Relaxed crystal structures

Al2Mo2O8(AsO4) (C2/c), relaxed in r2SCAN+U:
{"group": "C2/c", "cell": {"a": 15.427, "b": 8.859, "c": 9.177, "beta": 122.91}, "sites": [["Al", "8f", 0.8988, 0.7586, 0.4294], ["As", "4e", 0, 0.0259, 0.75], ["Mo", "8f", 0.141, 0.6081, 0.7494], ["O", "8f", 0.9215, 0.9252, 0.5705], ["O", "8f", 0.0399, 0.7016, 0.566], ["O", "8f", 0.8731, 0.6399, 0.5749], ["O", "8f", 0.9215, 0.8725, 0.284], ["O", "8f", 0.8668, 0.5879, 0.2887], ["O", "8f", 0.7588, 0.817, 0.2962]]}

Al2Mo2O8(AsO4) (C2/c), relaxed in PBE0:
{"group": "C2/c", "cell": {"a": 15.416, "b": 8.867, "c": 9.177, "beta": 123.06}, "sites": [["Al", "8f", 0.8976, 0.7566, 0.429], ["As", "4e", 0, 0.0253, 0.75], ["Mo", "8f", 0.1417, 0.607, 0.7505], ["O", "8f", 0.921, 0.9247, 0.5709], ["O", "8f", 0.039, 0.6983, 0.5696], ["O", "8f", 0.8692, 0.64, 0.5724], ["O", "8f", 0.924, 0.8741, 0.2896], ["O", "8f", 0.8663, 0.5875, 0.2871], ["O", "8f", 0.7579, 0.8184, 0.293]]}

K3MoO5 (C2/c), relaxed in r2SCAN+U:
{"group": "C2/c", "cell": {"a": 14.04, "b": 7.275, "c": 7.539, "beta": 122.09}, "sites": [["K", "4e", 0, 0.7314, 0.25], ["K", "8f", 0.243, 0.4318, 0.6816], ["Mo", "4e", 0, 0.2263, 0.25], ["O", "4c", 0.25, 0.25, 0], ["O", "8f", 0.0801, 0.3671, 0.1856], ["O", "8f", 0.0958, 0.0883, 0.4652]]}

Na7Ca3Mo6O25 (P-6), relaxed in r2SCAN+U:
{"group": "P-6", "cell": {"a": 10.381, "c": 6.867}, "sites": [["Na", "2h", "1/3", "2/3", 0.2417], ["Na", "2i", "2/3", "1/3", 0.2673], ["Na", "3k", 0.7068, 0.9814, 0.5], ["Ca", "3j", 0.2526, 0.0336, 0], ["Mo", "3j", 0.4145, 0.3842, 0], ["Mo", "3k", 0.6085, 0.638, 0.5], ["O", "3j", 0.3487, 0.5091, 0], ["O", "3j", 0.6135, 0.4819, 0], ["O", "6l", 0.3429, 0.2593, 0.1991], ["O", "3k", 0.6593, 0.5011, 0.5], ["O", "3k", 0.412, 0.5499, 0.5], ["O", "6l", 0.6812, 0.7568, 0.2937], ["O", "1a", 0, 0, 0]]}

AlMoO5 (C2/c), relaxed in r2SCAN+U:
{"group": "C2/c", "cell": {"a": 7.559, "b": 7.838, "c": 7.278, "beta": 118.74}, "sites": [["Al", "4b", 0, 0.5, 0], ["Mo", "4e", 0, 0.1229, 0.25], ["O", "8f", 0.2206, -0.0065, 0.3518], ["O", "8f", -0.0116, 0.2576, 0.0532], ["O", "4e", 0, 0.5535, 0.25]]}

Al3TaMo4O20 (P-1), relaxed in r2SCAN+U:
{"group": "P-1", "cell": {"a": 7.577, "b": 7.611, "c": 7.612, "alpha": 87.44, "beta": 86.27, "gamma": 64.15}, "sites": [["Ta", "1a", 0, 0, 0], ["Al", "2i", 0.2566, 0.2442, 0.7598], ["Al", "1h", 0.5, 0.5, 0.5], ["Mo", "2i", 0.7514, 0.4999, 0.8751], ["Mo", "2i", 0.2569, -0.0018, 0.3892], ["O", "2i", 0.1707, 0.0905, 0.8831], ["O", "2i", 0.6731, 0.5738, 0.3649], ["O", "2i", 0.6617, 0.6761, 0.0408], ["O", "2i", 0.1893, 0.187, 0.5428], ["O", "2i", 0.5884, 0.5605, 0.7014], ["O", "2i", 0.0688, 0.0652, 0.2342], ["O", "2i", 0.7773, 0.2731, 0.973], ["O", "2i", 0.2985, 0.7712, 0.4859], ["O", "2i", 0.9854, 0.464, 0.7969], ["O", "2i", 0.4805, 0.9623, 0.2813]]}

Sc3TaMo4O20 (P-1), relaxed in r2SCAN+U:
{"group": "P-1", "cell": {"a": 7.925, "b": 7.897, "c": 8.163, "alpha": 88.91, "beta": 89.19, "gamma": 60.54}, "sites": [["Ta", "1a", 0, 0, 0], ["Sc", "2i", 0.2475, 0.2322, 0.7598], ["Sc", "1h", 0.5, 0.5, 0.5], ["Mo", "2i", 0.7368, 0.506, 0.8807], ["Mo", "2i", 0.2403, 0.0176, 0.3707], ["O", "2i", 0.1661, 0.0672, 0.8814], ["O", "2i", 0.6925, 0.5655, 0.3732], ["O", "2i", 0.6539, 0.6746, 0.0403], ["O", "2i", 0.1625, 0.1901, 0.5273], ["O", "2i", 0.5683, 0.5821, 0.7189], ["O", "2i", 0.0656, 0.0895, 0.2089], ["O", "2i", 0.7775, 0.2744, 0.9582], ["O", "2i", 0.281, 0.7934, 0.4509], ["O", "2i", 0.958, 0.4739, 0.8073], ["O", "2i", 0.4613, 0.9851, 0.2922]]}

ScMoO5 (C2/c), relaxed in r2SCAN+U:
{"group": "C2/c", "cell": {"a": 8.216, "b": 7.876, "c": 8.137, "beta": 120.74}, "sites": [["Sc", "4b", 0, 0.5, 0], ["Mo", "4e", 0, 0.1115, 0.25], ["O", "8f", 0.2074, 0.9855, 0.3402], ["O", "8f", 0.9793, 0.2424, 0.0657], ["O", "4e", 0, 0.5686, 0.25]]}

Al3WMo4O20 (P-1), relaxed in r2SCAN+U:
{"group": "P-1", "cell": {"a": 7.563, "b": 11.03, "c": 10.362, "alpha": 90.26, "beta": 104.47, "gamma": 69.72}, "sites": [["W", "2i", -0.0075, 0.7544, 0.7407], ["Al", "2i", 0.2602, 0.7535, 0.4925], ["Al", "2i", 0.4896, 0.751, 0.2539], ["Al", "2i", 0.747, 0.7492, 0.9971], ["Mo", "2i", 0.7567, 0.437, 0.9495], ["Mo", "2i", 0.2427, 0.0586, 0.5655], ["Mo", "2i", 0.2602, 0.9418, 0.9434], ["Mo", "2i", 0.7394, 0.5558, 0.5506], ["O", "2i", 0.1615, 0.7384, 0.6396], ["O", "2i", 0.3364, 0.7787, 0.3556], ["O", "2i", 0.667, 0.7222, 0.1472], ["O", "2i", 0.8339, 0.7681, 0.8519], ["O", "2i", 0.6612, 0.1105, 0.4136], ["O", "2i", 0.3285, 0.3916, 0.0657], ["O", "2i", 0.188, 0.1124, 0.9251], ["O", "2i", 0.8268, 0.3862, 0.5713], ["O", "2i", 0.5875, 0.3804, 0.8446], ["O", "2i", 0.3915, 0.1236, 0.68], ["O", "2i", 0.0777, 0.8897, 0.833], ["O", "2i", 0.9184, 0.6153, 0.6589], ["O", "2i", 0.794, 0.3762, 0.119], ["O", "2i", 0.2151, 0.1188, 0.3935], ["O", "2i", 0.2995, 0.388, 0.6141], ["O", "2i", 0.705, 0.1153, 0.8932], ["O", "2i", 0.9868, 0.3733, 0.9187], ["O", "2i", 0.006, 0.1144, 0.5836], ["O", "2i", 0.4871, 0.3801, 0.4129], ["O", "2i", 0.5119, 0.1292, 0.0895]]}

K2NaMoO5 (Pbcm), relaxed in r2SCAN+U:
{"group": "Pbcm", "cell": {"a": 7.161, "b": 7.165, "c": 12.097}, "sites": [["K", "4c", 0.2442, 0.25, 0], ["K", "4d", 0.4438, 0.9173, 0.25], ["Na", "4d", 0.9812, 0.0017, 0.25], ["Mo", "4c", 0.7477, 0.25, 0], ["O", "4d", 0.7893, 0.7382, 0.25], ["O", "8e", 0.8866, 0.3961, 0.0846], ["O", "8e", 0.6053, 0.1145, 0.0885]]}

Al3UMo4O20 (P-1), relaxed in r2SCAN+U:
{"group": "P-1", "cell": {"a": 7.75, "b": 11.065, "c": 10.885, "alpha": 95.04, "beta": 104.03, "gamma": 68.27}, "sites": [["U", "2i", 0.9801, 0.7578, 0.7478], ["Al", "2i", 0.2735, 0.761, 0.4762], ["Al", "2i", 0.4952, 0.7521, 0.2497], ["Al", "2i", 0.7333, 0.7436, -0.0021], ["Mo", "2i", 0.7711, 0.427, 0.9569], ["Mo", "2i", 0.2295, 0.0665, 0.5587], ["Mo", "2i", 0.2703, 0.9405, 0.9743], ["Mo", "2i", 0.73, 0.5551, 0.5179], ["O", "2i", 0.1593, 0.7554, 0.6695], ["O", "2i", 0.3363, 0.7839, 0.344], ["O", "2i", 0.6679, 0.7151, 0.1438], ["O", "2i", 0.8078, 0.7575, 0.8395], ["O", "2i", 0.6799, 0.1032, 0.4183], ["O", "2i", 0.3157, 0.4038, 0.0708], ["O", "2i", 0.2229, 0.1059, 0.9438], ["O", "2i", 0.7937, 0.3868, 0.5449], ["O", "2i", 0.6111, 0.3568, 0.8676], ["O", "2i", 0.3629, 0.1426, 0.6691], ["O", "2i", 0.072, 0.8924, 0.8958], ["O", "2i", 0.9163, 0.6091, 0.6098], ["O", "2i", 0.7961, 0.3995, 0.1192], ["O", "2i", 0.2358, 0.1012, 0.403], ["O", "2i", 0.3203, 0.4028, 0.6409], ["O", "2i", 0.6714, 0.0932, 0.8653], ["O", "2i", 1.0038, 0.3551, 0.932], ["O", "2i", -0.0107, 0.1313, 0.5681], ["O", "2i", 0.4811, 0.3567, 0.4324], ["O", "2i", 0.5242, 0.1543, 0.0791]]}

Al3UMo4O20 (P-1), relaxed in r2SCAN:
{"group": "P-1", "cell": {"a": 7.744, "b": 11.072, "c": 10.861, "alpha": 94.84, "beta": 103.91, "gamma": 68.31}, "sites": [["U", "2i", 0.9817, 0.7572, 0.7472], ["Al", "2i", 0.2732, 0.7612, 0.4774], ["Al", "2i", 0.4947, 0.7521, 0.25], ["Al", "2i", 0.7339, 0.7435, -0.0021], ["Mo", "2i", 0.7702, 0.4276, 0.9563], ["Mo", "2i", 0.2301, 0.0666, 0.5595], ["Mo", "2i", 0.2705, 0.9407, 0.9729], ["Mo", "2i", 0.7299, 0.5554, 0.5192], ["O", "2i", 0.1603, 0.7543, 0.6672], ["O", "2i", 0.3365, 0.7849, 0.3452], ["O", "2i", 0.6673, 0.7152, 0.1437], ["O", "2i", 0.8097, 0.7574, 0.8399], ["O", "2i", 0.6801, 0.1029, 0.4175], ["O", "2i", 0.3166, 0.4031, 0.071], ["O", "2i", 0.2215, 0.1065, 0.9433], ["O", "2i", 0.7926, 0.3874, 0.5458], ["O", "2i", 0.6111, 0.3577, 0.8659], ["O", "2i", 0.3638, 0.1418, 0.6703], ["O", "2i", 0.0729, 0.8926, 0.8933], ["O", "2i", 0.9171, 0.6085, 0.611], ["O", "2i", 0.7939, 0.3992, 0.1186], ["O", "2i", 0.2359, 0.1019, 0.4034], ["O", "2i", 0.3204, 0.4021, 0.6398], ["O", "2i", 0.6726, 0.0941, 0.8667], ["O", "2i", 0.0033, 0.3561, 0.9318], ["O", "2i", -0.0102, 0.1316, 0.5686], ["O", "2i", 0.4811, 0.3564, 0.4309], ["O", "2i", 0.5231, 0.1532, 0.0799]]}

Al3UMo4O20 (P-1), relaxed in r2SCAN+U:
{"group": "P-1", "cell": {"a": 9.947, "b": 10.042, "c": 8.272, "alpha": 93.28, "beta": 86.28, "gamma": 94.24}, "sites": [["U", "2i", 0.1946, 0.0699, 0.2613], ["Al", "2i", 0.4587, 0.7925, 0.2593], ["Al", "2i", 0.6885, 0.566, 0.305], ["Al", "2i", 0.9317, 0.3245, 0.2515], ["Mo", "2i", 0.3125, 0.9329, 0.634], ["Mo", "2i", 0.5364, 0.6745, 0.87], ["Mo", "2i", 0.8115, 0.4391, 0.6295], ["Mo", "2i", 0.0768, 0.205, 0.8825], ["O", "2i", 0.3112, 0.9398, 0.2197], ["O", "2i", 0.574, 0.6818, 0.2964], ["O", "2i", 0.8126, 0.4496, 0.2114], ["O", "2i", 0.0677, 0.197, 0.2946], ["O", "2i", 0.2074, 0.0297, 0.5267], ["O", "2i", 0.4087, 0.8474, 0.4827], ["O", "2i", 0.42, 0.0432, 0.7479], ["O", "2i", 0.2061, 0.8192, 0.7514], ["O", "2i", 0.4634, 0.7723, 0.0323], ["O", "2i", 0.6411, 0.567, -0.0591], ["O", "2i", 0.6359, 0.7867, 0.7362], ["O", "2i", 0.4172, 0.589, 0.7437], ["O", "2i", 0.7175, 0.542, 0.5196], ["O", "2i", 0.9046, 0.3467, 0.4793], ["O", "2i", 0.928, 0.537, 0.7492], ["O", "2i", 0.7058, 0.3226, 0.7369], ["O", "2i", 0.975, 0.2896, 0.028], ["O", "2i", 0.19, 0.1214, 0.9921], ["O", "2i", 0.159, 0.3115, 0.7428], ["O", "2i", 0.9741, 0.0829, 0.7736]]}

Al3UMo4O20 (P1), relaxed in r2SCAN+U:
{"group": "P1", "cell": {"a": 7.823, "b": 10.974, "c": 10.959, "alpha": 96.2, "beta": 106.79, "gamma": 67.91}, "sites": [["U", "1a", 0.9763, 0.7597, 0.7498], ["U", "1a", 0.0012, 0.2384, 0.2676], ["Al", "1a", 0.2962, 0.7695, 0.4779], ["Al", "1a", 0.7361, 0.2368, 0.5103], ["Al", "1a", 0.5019, 0.7468, 0.2486], ["Al", "1a", 0.5443, 0.2442, 0.7416], ["Al", "1a", 0.7063, 0.741, 0.9739], ["Al", "1a", 0.2388, 0.2531, 0.0427], ["Mo", "1a", 0.7513, 0.4344, 0.9623], ["Mo", "1a", 0.2043, 0.5738, 0.0491], ["Mo", "1a", 0.2469, 0.0758, 0.5846], ["Mo", "1a", 0.7889, 0.9242, 0.4361], ["Mo", "1a", 0.2647, 0.9389, 0.9724], ["Mo", "1a", 0.7157, 0.0652, 0.0354], ["Mo", "1a", 0.7407, 0.556, 0.519], ["Mo", "1a", 0.2759, 0.4473, 0.4789], ["O", "1a", 0.1635, 0.7607, 0.6896], ["O", "1a", 0.8284, 0.2505, 0.3563], ["O", "1a", 0.358, 0.8011, 0.3521], ["O", "1a", 0.6851, 0.2038, 0.6427], ["O", "1a", 0.643, 0.6875, 0.112], ["O", "1a", 0.712, 0.5461, 0.1143], ["O", "1a", 0.7904, 0.7638, 0.8248], ["O", "1a", 0.1914, 0.2236, 0.1855], ["O", "1a", 0.6875, 0.0944, 0.4083], ["O", "1a", 0.3397, 0.9033, 0.5966], ["O", "1a", 0.2918, 0.4029, 0.0829], ["O", "1a", 0.6846, 0.5901, 0.8927], ["O", "1a", 0.2104, 0.1091, 0.9496], ["O", "1a", 0.7258, 0.9016, 0.0346], ["O", "1a", 0.7937, 0.3908, 0.5552], ["O", "1a", 0.2326, 0.6167, 0.4624], ["O", "1a", 0.5834, 0.3691, 0.8601], ["O", "1a", 0.3521, 0.6488, 0.1497], ["O", "1a", 0.3742, 0.1569, 0.7067], ["O", "1a", 0.6719, 0.8388, 0.3193], ["O", "1a", 0.0554, 0.8973, 0.9069], ["O", "1a", 0.9271, 0.0684, 0.1527], ["O", "1a", 0.9401, 0.6037, 0.6056], ["O", "1a", 0.0743, 0.4054, 0.3847], ["O", "1a", 0.7961, 0.3252, 0.1046], ["O", "1a", 0.1929, 0.5976, 0.8891], ["O", "1a", 0.2403, 0.1205, 0.4317], ["O", "1a", 0.7687, 0.8944, 0.5878], ["O", "1a", 0.3374, 0.3937, 0.636], ["O", "1a", 0.6763, 0.5925, 0.3567], ["O", "1a", 0.6928, 0.1173, 0.8838], ["O", "1a", 0.3528, 0.8985, 0.1326], ["O", "1a", -0.0074, 0.3545, 0.9513], ["O", "1a", 0.968, 0.6537, 0.06], ["O", "1a", 1.0065, 0.1312, 0.5825], ["O", "1a", 0.0331, 0.8687, 0.4403], ["O", "1a", 0.4779, 0.3544, 0.4258], ["O", "1a", 0.5418, 0.6544, 0.5728], ["O", "1a", 0.5027, 0.1646, 0.0762], ["O", "1a", 0.4442, 0.8427, 0.8993]]}
